Relaxed structures from a DFT study of the aqueous equilibrium [Pd(H2O)4]²⁺ + SO4²⁻ ⇌ [Pd(SO4)(H2O)3] + H2O; ligand, in any protonation state: sulfate

They can include metastable forms and fragments. Learned potentials proposed many of the starting structures.

A dissolved species (6 H, 7 O, 1 Pd and 1 S atoms, singlet), relaxed in B3LYP-D4 in a continuum of water:
15
pbc="F F F"
Pd 0.02 0.532 -0.479
O -1.242 -0.986 -0.202
S -0.953 -2.07 0.881
O -2.039 -3.035 0.748
O -0.906 -1.417 2.19
O 0.365 -2.671 0.534
O 1.582 -0.762 -0.697
O -1.606 1.789 -0.336
O 1.223 2.175 -0.869
H 1.686 2.492 -0.072
H 2.384 -0.442 -0.245
H -1.4 2.635 0.101
H 1.288 -1.606 -0.219
H 1.923 1.982 -1.518
H -2.325 1.385 0.183

A dissolved species (4 H, 6 O, 1 Pd and 1 S atoms, singlet), relaxed in B3LYP-D4 in a continuum of water:
12
pbc="F F F"
Pd -0.236 0.05 0.125
O 2.283 0.439 -2.504
S 1.892 -0.428 -1.415
O 0.413 -0.862 -1.562
O 2.748 -1.577 -1.224
O 1.748 0.375 -0.098
O -0.624 1.03 1.918
O -2.267 -0.392 0.051
H 0.181 1.186 2.444
H -2.654 -0.528 0.935
H -1.02 1.91 1.783
H -2.464 -1.202 -0.453

A dissolved species (6 H, 7 O, 1 Pd and 1 S atoms, singlet), relaxed in B3LYP-D4 in a continuum of water:
15
pbc="F F F"
Pd -0.052 -0.625 -0.061
O 0.166 0.961 1.125
S -0.078 2.401 0.576
O 0.272 3.287 1.681
O -1.476 2.509 0.159
O 0.842 2.571 -0.582
O -0.296 -2.326 -1.22
O 1.186 0.177 -1.472
O -1.395 -1.379 1.308
H -0.231 -3.151 -0.705
H 0.368 -2.403 -1.929
H 2.1 -0.142 -1.361
H 1.195 1.168 -1.262
H -1.138 -2.253 1.654
H -1.462 -0.795 2.086

A dissolved species (4 H, 6 O, 1 Pd and 1 S atoms, singlet), relaxed in B3LYP-D4 in a continuum of water:
12
pbc="F F F"
Pd 0.002 -0.01 0.159
O -0.623 1.117 -3.264
S 0.011 0.058 -2.511
O 0.649 -0.958 -3.32
O -0.986 -0.58 -1.514
O 1.005 0.639 -1.476
O -1.289 -0.793 1.589
O 1.278 0.708 1.636
H -0.987 -1.654 1.932
H -1.375 -0.218 2.371
H 1.327 0.12 2.411
H 0.989 1.571 1.984

A dissolved species with 12 outer waters (30 H, 19 O, 1 Pd and 1 S atoms, singlet), relaxed in B3LYP-D4 in a continuum of water:
51
pbc="F F F"
Pd 0.054 -0.317 -1.163
O -0.895 -1.762 -0.103
S -0.555 -1.916 1.384
O -1.411 -3.004 1.879
O -0.84 -0.644 2.073
O 0.878 -2.265 1.495
O 1.839 -1.256 -0.846
O -1.777 0.514 -1.498
O 0.985 1.173 -2.214
H 1.41 1.769 -1.526
H 2.548 -0.596 -0.556
H -1.709 1.379 -1.988
H 1.692 -1.816 -0.045
H 1.73 0.812 -2.8
H -2.24 0.685 -0.617
O 2.729 -0.446 2.573
H 2.223 0.31 2.909
H 2.046 -1.078 2.258
O 5.021 -0.339 -2.138
H 5.799 0.222 -2.282
H 4.669 -0.073 -1.258
O -5.167 -0.505 1.099
H -4.844 -1.424 1.284
H -5.697 -0.262 1.873
O 0.4 1.946 1.838
H 0.071 1.025 1.847
H -0.412 2.501 1.756
O -4.179 -3.006 1.579
H -4.347 -3.615 0.843
H -3.201 -2.986 1.671
O -1.244 2.666 -2.994
H -1.264 3.534 -2.563
H -0.315 2.362 -2.915
O 2.868 0.192 -3.724
H 3.135 0.787 -4.441
H 3.693 0.025 -3.196
O 3.637 0.396 0.123
H 3.442 0.122 1.055
H 3.193 1.27 0.014
O -1.974 3.356 1.525
H -2.433 2.522 1.262
H -1.966 3.902 0.724
O -2.846 0.857 0.867
H -2.205 0.32 1.386
H -3.725 0.404 0.972
O -1.466 -5.421 0.422
H -1.43 -4.601 0.957
H -1.463 -6.137 1.075
O 1.995 2.549 -0.211
H 2.162 3.503 -0.225
H 1.384 2.367 0.561

A dissolved species with 12 outer waters (28 H, 18 O, 1 Pd and 1 S atoms, singlet), relaxed in B3LYP-D4 in a continuum of water:
48
pbc="F F F"
Pd 0.847 -1.044 -0.14
O 2.308 0.288 -3.036
S 2.583 -0.845 -2.156
O 1.325 -1.71 -2.017
O 3.732 -1.624 -2.542
O 2.701 -0.351 -0.699
O 0.621 -0.261 1.742
O -1.068 -1.734 0
H 1.459 0.208 2.032
H -1.309 -1.988 0.949
H -0.06 0.48 1.656
H -1.244 -2.506 -0.632
O 1.652 2.826 -1.92
H 1.902 1.95 -2.279
H 0.781 3.003 -2.309
O -1.445 -3.575 -1.796
H -2.319 -3.992 -1.765
H -1.432 -3.044 -2.637
O 1.334 3.086 0.823
H 1.921 2.464 1.301
H 1.509 2.944 -0.136
O -0.642 0.522 -3.44
H -1.057 0.642 -2.556
H 0.32 0.511 -3.283
O -2.013 0.693 -0.995
H -2.966 0.773 -1.152
H -1.875 -0.221 -0.658
O -0.983 1.78 1.323
H -1.396 1.523 0.465
H -0.211 2.368 1.103
O 2.764 1.16 2.358
H 2.946 1.361 3.288
H 3.588 0.744 1.993
O -1.287 -2.073 -4.048
H -2.106 -2.037 -4.566
H -1.067 -1.128 -3.844
O -2.687 1.894 3.432
H -3.343 2.594 3.297
H -2.078 1.954 2.655
O 4.815 -0.05 1.059
H 5.089 -0.892 1.455
H 4.186 -0.296 0.348
O -1.482 -2.143 2.539
H -0.712 -1.586 2.754
H -2.27 -1.609 2.82
O -3.645 -0.661 3.287
H -3.356 0.287 3.33
H -4.328 -0.684 2.599
